Relaxed crystal structures

GaAs (P63mc), relaxed in r2SCAN:
{"group": "P6_3mc", "cell": {"a": 3.994, "c": 6.586}, "sites": [["Ga", "2b", "1/3", "2/3", 0], ["As", "2b", "1/3", "2/3", 0.3739]]}

KGaTe2 (I4/mcm), relaxed in r2SCAN:
{"group": "I4/mcm", "cell": {"a": 8.635, "c": 7.002}, "sites": [["K", "4a", 0, 0, 0.25], ["Ga", "4b", 0, 0.5, 0.25], ["Te", "8h", 0.1637, 0.6637, 0]]}

GaAs (P42/mnm), relaxed in r2SCAN:
{"group": "P4_2/mnm", "cell": {"a": 6.92, "c": 4.009}, "sites": [["Ga", "4g", 0.3244, 0.6756, 0], ["As", "4f", 0.3172, 0.3172, 0]]}

InGa15As16 (P3m1), relaxed in r2SCAN:
{"group": "P3m1", "cell": {"a": 8.027, "c": 13.24}, "sites": [["In", "1a", 0, 0, 0.0013], ["Ga", "3d", 0.4994, 0.5006, -0.0003], ["Ga", "1a", 0, 0, 0.5001], ["Ga", "3d", 0.5006, 0.4994, 0.5], ["Ga", "1c", "2/3", "1/3", 0.249], ["Ga", "3d", 0.168, 0.832, 0.2524], ["Ga", "1c", "2/3", "1/3", 0.7509], ["Ga", "3d", 0.1678, 0.8322, 0.7475], ["As", "1a", 0, 0, 0.1977], ["As", "3d", 0.4997, 0.5003, 0.1868], ["As", "1a", 0, 0, 0.6872], ["As", "3d", 0.5009, 0.4991, 0.6859], ["As", "1c", "2/3", "1/3", 0.4357], ["As", "3d", 0.1673, 0.8327, 0.4385], ["As", "1c", "2/3", "1/3", 0.9377], ["As", "3d", 0.1735, 0.8265, 0.9329]]}

GaAs (P63mc), relaxed in r2SCAN:
{"group": "P6_3mc", "cell": {"a": 4.001, "c": 13.125}, "sites": [["Ga", "2a", 0, 0, 0], ["Ga", "2b", "1/3", "2/3", 0.2495], ["As", "2a", 0, 0, 0.1866], ["As", "2b", "1/3", "2/3", 0.4374]]}
